Relaxed structures from a DFT study of cyclo[CCHCHCHCHCH] adsorbed on Mo(110)

They can include metastable forms and reference structures, such as a clean host or a free molecule. Learned potentials proposed many of the starting structures, and made any amorphous part.

A slab (C6H5Mo64), relaxed in rev-vdW-DF2 with the first 32 atoms held:
75
Lattice="10.9074 0 0 -3.6358 10.2836 0 0 0 22.5" pbc="T T F"
Mo 0 0 6
Mo 2.727 0 6
Mo 5.454 0 6
Mo 8.181 0 6
Mo -0.909 2.571 6
Mo 1.818 2.571 6
Mo 4.545 2.571 6
Mo 7.272 2.571 6
Mo -1.818 5.142 6
Mo 0.909 5.142 6
Mo 3.636 5.142 6
Mo 6.363 5.142 6
Mo -2.727 7.713 6
Mo 0 7.713 6
Mo 2.727 7.713 6
Mo 5.454 7.713 6
Mo 0.909 1.285 8.226
Mo 3.636 1.285 8.226
Mo 6.363 1.285 8.226
Mo 9.089 1.285 8.226
Mo 0 3.856 8.226
Mo 2.727 3.856 8.226
Mo 5.454 3.856 8.226
Mo 8.181 3.856 8.226
Mo -0.909 6.427 8.226
Mo 1.818 6.427 8.226
Mo 4.545 6.427 8.226
Mo 7.272 6.427 8.226
Mo -1.818 8.998 8.226
Mo 0.909 8.998 8.226
Mo 3.636 8.998 8.226
Mo 6.363 8.998 8.226
Mo 0.012 0.022 10.438
Mo 2.735 0 10.442
Mo -0.897 2.587 10.45
Mo 2.727 7.695 10.448
Mo 8.206 0.007 10.492
Mo 1.826 2.573 10.465
Mo 4.549 2.57 10.45
Mo 7.27 2.567 10.472
Mo 0.904 5.136 10.466
Mo 3.641 5.126 10.458
Mo 6.359 5.145 10.456
Mo 9.084 5.145 10.458
Mo -0.007 7.715 10.456
Mo 5.435 7.723 10.506
Mo 8.169 7.719 10.462
Mo 1.838 10.27 10.476
Mo 0.937 1.29 12.564
Mo 3.652 1.295 12.592
Mo 6.369 1.353 12.642
Mo -0.014 3.816 12.597
Mo 2.739 3.861 12.604
Mo 5.463 3.862 12.607
Mo 8.187 3.866 12.593
Mo -0.914 6.428 12.604
Mo 1.778 6.379 12.558
Mo 4.594 6.404 12.636
Mo 7.317 6.393 12.618
Mo -1.822 8.999 12.613
Mo 0.844 9.007 12.593
Mo 9.034 1.235 12.67
Mo 3.51 8.878 12.749
Mo 6.49 9.008 12.723
C 7.735 0.288 14.165
C 4.521 7.926 14.638
C 5.525 10.192 14.557
C 5.731 8.768 14.793
C 3.013 9.85 14.807
H 4.659 6.85 14.895
C 3.228 8.465 15.011
H 5.708 0.032 15.12
H 9.729 0.579 15.219
H 2.45 7.822 15.43
H 6.479 8.468 15.536

A slab (C6H5Mo64), relaxed in rev-vdW-DF2 with the first 32 atoms held:
75
Lattice="10.9074 0 0 -3.6358 10.2836 0 0 0 22.5" pbc="T T F"
Mo 0 0 6
Mo 2.727 0 6
Mo 5.454 0 6
Mo 8.181 0 6
Mo -0.909 2.571 6
Mo 1.818 2.571 6
Mo 4.545 2.571 6
Mo 7.272 2.571 6
Mo -1.818 5.142 6
Mo 0.909 5.142 6
Mo 3.636 5.142 6
Mo 6.363 5.142 6
Mo -2.727 7.713 6
Mo 0 7.713 6
Mo 2.727 7.713 6
Mo 5.454 7.713 6
Mo 0.909 1.285 8.226
Mo 3.636 1.285 8.226
Mo 6.363 1.285 8.226
Mo 9.089 1.285 8.226
Mo 0 3.856 8.226
Mo 2.727 3.856 8.226
Mo 5.454 3.856 8.226
Mo 8.181 3.856 8.226
Mo -0.909 6.427 8.226
Mo 1.818 6.427 8.226
Mo 4.545 6.427 8.226
Mo 7.272 6.427 8.226
Mo -1.818 8.998 8.226
Mo 0.909 8.998 8.226
Mo 3.636 8.998 8.226
Mo 6.363 8.998 8.226
Mo 1.803 2.561 10.445
Mo 5.491 7.736 10.423
Mo 0.008 0.005 10.47
Mo 5.451 0.001 10.454
Mo 8.179 0.006 10.467
Mo 4.524 2.591 10.486
Mo 7.261 2.579 10.466
Mo 9.978 2.57 10.46
Mo 0.909 5.113 10.47
Mo 9.087 5.135 10.465
Mo 3.633 5.164 10.463
Mo 6.354 5.151 10.478
Mo -2.717 7.705 10.464
Mo 0.01 7.698 10.468
Mo 2.756 7.718 10.452
Mo -0.9 10.274 10.451
Mo 0.913 1.241 12.555
Mo 3.637 1.234 12.604
Mo 6.354 1.273 12.607
Mo 9.072 1.288 12.606
Mo -0.048 3.843 12.625
Mo 5.46 3.797 12.639
Mo 8.179 3.847 12.617
Mo -0.933 6.442 12.625
Mo 7.275 6.425 12.615
Mo 4.582 6.475 12.645
Mo -1.798 8.977 12.613
Mo 0.904 9.01 12.597
Mo 3.642 9.004 12.586
Mo 6.369 8.988 12.587
Mo 2.689 3.788 12.737
Mo 1.778 6.43 12.67
C 3.412 5.772 14.265
C 3.73 4.38 14.643
C 1.301 4.06 14.687
C 2.193 6.357 14.842
C 1.053 5.514 14.871
H 0.471 3.393 14.986
C 2.632 3.524 14.966
H 4.76 4.111 14.959
H 2.201 7.343 15.309
H 2.761 2.547 15.438
H 0.135 5.827 15.381

A slab (C6H5Mo64), relaxed in rev-vdW-DF2 with the first 32 atoms held:
75
Lattice="10.9074 0 0 -3.6358 10.2836 0 0 0 22.5" pbc="T T F"
Mo 0 0 6
Mo 2.727 0 6
Mo 5.454 0 6
Mo 8.181 0 6
Mo -0.909 2.571 6
Mo 1.818 2.571 6
Mo 4.545 2.571 6
Mo 7.272 2.571 6
Mo -1.818 5.142 6
Mo 0.909 5.142 6
Mo 3.636 5.142 6
Mo 6.363 5.142 6
Mo -2.727 7.713 6
Mo 0 7.713 6
Mo 2.727 7.713 6
Mo 5.454 7.713 6
Mo 0.909 1.285 8.226
Mo 3.636 1.285 8.226
Mo 6.363 1.285 8.226
Mo 9.089 1.285 8.226
Mo 0 3.856 8.226
Mo 2.727 3.856 8.226
Mo 5.454 3.856 8.226
Mo 8.181 3.856 8.226
Mo -0.909 6.427 8.226
Mo 1.818 6.427 8.226
Mo 4.545 6.427 8.226
Mo 7.272 6.427 8.226
Mo -1.818 8.998 8.226
Mo 0.909 8.998 8.226
Mo 3.636 8.998 8.226
Mo 6.363 8.998 8.226
Mo 3.655 5.179 10.415
Mo 6.384 5.162 10.436
Mo 2.72 7.724 10.439
Mo 5.434 0.016 10.487
Mo 8.168 0.011 10.467
Mo 10.895 0.005 10.469
Mo -0.903 2.568 10.452
Mo 1.842 2.558 10.492
Mo 4.548 2.603 10.471
Mo 7.282 2.576 10.456
Mo -1.807 5.132 10.469
Mo 0.923 5.129 10.474
Mo -2.726 7.71 10.471
Mo 0.006 7.7 10.458
Mo 5.454 7.726 10.464
Mo -0.914 10.275 10.458
Mo 0.848 1.27 12.601
Mo 9.073 1.282 12.611
Mo 5.433 3.832 12.623
Mo 8.21 3.829 12.592
Mo -0.041 3.853 12.622
Mo -0.922 6.416 12.616
Mo 1.804 6.436 12.611
Mo 4.516 6.439 12.561
Mo 7.251 6.403 12.587
Mo -1.849 8.948 12.563
Mo 0.921 8.898 12.603
Mo 3.626 8.978 12.592
Mo 6.358 8.983 12.61
Mo 6.361 1.284 12.684
Mo 2.713 3.889 12.701
Mo 3.589 1.131 12.777
C 2.91 2.751 14.354
C 4.176 3.517 14.573
C 5.143 1.223 14.688
C 5.388 2.675 14.671
C 2.687 1.424 14.846
H 6.009 0.58 14.945
C 3.859 0.614 14.989
H 1.699 1.061 15.163
H 6.196 3.047 15.313
H 4.144 4.368 15.263
H 0.193 9.896 15.426

A slab (C6H5Mo64), relaxed in rev-vdW-DF2 with the first 32 atoms held:
75
Lattice="10.9074 0 0 -3.6358 10.2836 0 0 0 22.5" pbc="T T F"
Mo 0 0 6
Mo 2.727 0 6
Mo 5.454 0 6
Mo 8.181 0 6
Mo -0.909 2.571 6
Mo 1.818 2.571 6
Mo 4.545 2.571 6
Mo 7.272 2.571 6
Mo -1.818 5.142 6
Mo 0.909 5.142 6
Mo 3.636 5.142 6
Mo 6.363 5.142 6
Mo -2.727 7.713 6
Mo 0 7.713 6
Mo 2.727 7.713 6
Mo 5.454 7.713 6
Mo 0.909 1.285 8.226
Mo 3.636 1.285 8.226
Mo 6.363 1.285 8.226
Mo 9.089 1.285 8.226
Mo 0 3.856 8.226
Mo 2.727 3.856 8.226
Mo 5.454 3.856 8.226
Mo 8.181 3.856 8.226
Mo -0.909 6.427 8.226
Mo 1.818 6.427 8.226
Mo 4.545 6.427 8.226
Mo 7.272 6.427 8.226
Mo -1.818 8.998 8.226
Mo 0.909 8.998 8.226
Mo 3.636 8.998 8.226
Mo 6.363 8.998 8.226
Mo 0.022 0.023 10.43
Mo 2.727 0.022 10.447
Mo 1.83 2.585 10.449
Mo 6.366 5.112 10.44
Mo 5.457 -0.001 10.451
Mo 8.186 0.003 10.453
Mo -0.892 2.567 10.487
Mo 4.546 2.56 10.475
Mo 7.277 2.572 10.457
Mo 0.905 5.14 10.464
Mo 3.636 5.139 10.474
Mo 9.07 5.15 10.488
Mo -0.013 7.722 10.465
Mo 2.727 7.711 10.456
Mo 5.462 7.676 10.454
Mo 8.158 7.704 10.467
Mo 3.651 1.285 12.585
Mo 6.39 1.28 12.606
Mo 9.021 1.299 12.628
Mo 0.012 3.84 12.607
Mo 2.719 3.858 12.602
Mo 5.491 3.869 12.606
Mo 8.173 3.879 12.622
Mo -0.852 6.397 12.604
Mo 1.817 6.42 12.609
Mo 4.574 6.406 12.58
Mo 0.951 8.987 12.596
Mo 3.597 8.993 12.586
Mo 6.336 9.043 12.569
Mo 0.928 1.221 12.724
Mo -1.761 8.985 12.664
Mo 7.293 6.495 12.782
C 7.498 8.07 14.316
C 10.086 0.047 14.707
C 6.321 8.884 14.712
C -2.117 8.652 14.786
C 0.484 0.662 14.908
H 9.209 0.633 15.041
C -2.014 10.08 14.969
H 5.438 8.408 15.146
H -1.378 8.012 15.276
H 2.55 0.193 15.391
H 0.534 1.633 15.408

A slab (C6H5Mo64), relaxed in rev-vdW-DF2 with the first 32 atoms held:
75
Lattice="10.9074 0 0 -3.6358 10.2836 0 0 0 22.5" pbc="T T F"
Mo 0 0 6
Mo 2.727 0 6
Mo 5.454 0 6
Mo 8.181 0 6
Mo -0.909 2.571 6
Mo 1.818 2.571 6
Mo 4.545 2.571 6
Mo 7.272 2.571 6
Mo -1.818 5.142 6
Mo 0.909 5.142 6
Mo 3.636 5.142 6
Mo 6.363 5.142 6
Mo -2.727 7.713 6
Mo 0 7.713 6
Mo 2.727 7.713 6
Mo 5.454 7.713 6
Mo 0.909 1.285 8.226
Mo 3.636 1.285 8.226
Mo 6.363 1.285 8.226
Mo 9.089 1.285 8.226
Mo 0 3.856 8.226
Mo 2.727 3.856 8.226
Mo 5.454 3.856 8.226
Mo 8.181 3.856 8.226
Mo -0.909 6.427 8.226
Mo 1.818 6.427 8.226
Mo 4.545 6.427 8.226
Mo 7.272 6.427 8.226
Mo -1.818 8.998 8.226
Mo 0.909 8.998 8.226
Mo 3.636 8.998 8.226
Mo 6.363 8.998 8.226
Mo 7.243 2.541 10.415
Mo 4.532 2.575 10.439
Mo 4.533 10.257 10.436
Mo 2.713 0.009 10.467
Mo 1.797 2.584 10.487
Mo 9.969 2.558 10.471
Mo -1.797 5.124 10.492
Mo 0.916 5.15 10.457
Mo 3.65 5.141 10.457
Mo 6.38 5.133 10.474
Mo -2.722 7.709 10.453
Mo -0.009 7.723 10.469
Mo 2.73 7.713 10.471
Mo 5.467 7.706 10.469
Mo 1.806 10.279 10.464
Mo 7.27 10.273 10.457
Mo 3.651 1.303 12.592
Mo 6.343 1.309 12.561
Mo 9.107 1.315 12.625
Mo 2.826 3.88 12.602
Mo 5.441 3.868 12.611
Mo 4.552 6.444 12.616
Mo -0.915 6.491 12.601
Mo 1.856 6.475 12.562
Mo 7.261 6.468 12.622
Mo -1.82 9.015 12.612
Mo 0.921 9.009 12.61
Mo 3.653 9.027 12.587
Mo 6.398 8.981 12.593
Mo 0.911 1.29 12.684
Mo 8.146 3.86 12.698
Mo 0.132 3.954 12.775
C 9.285 4.061 14.35
C 8.984 2.614 14.572
C 10.181 1.751 14.674
C 0.561 2.465 14.689
C -0.446 4.715 14.84
H 1.454 1.865 14.951
C 0.709 3.88 14.986
H -0.432 5.769 15.155
H 10.097 0.867 15.318
H 8.17 2.363 15.262
H 1.642 4.245 15.424
